Relaxed crystal structures

FePd2Au (P4/mmm), relaxed in OFR2:
{"group": "P4/mmm", "cell": {"a": 2.768, "c": 7.649}, "sites": [["Fe", "1a", 0, 0, 0], ["Pd", "2h", 0.5, 0.5, 0.2262], ["Au", "1b", 0, 0, 0.5]]}
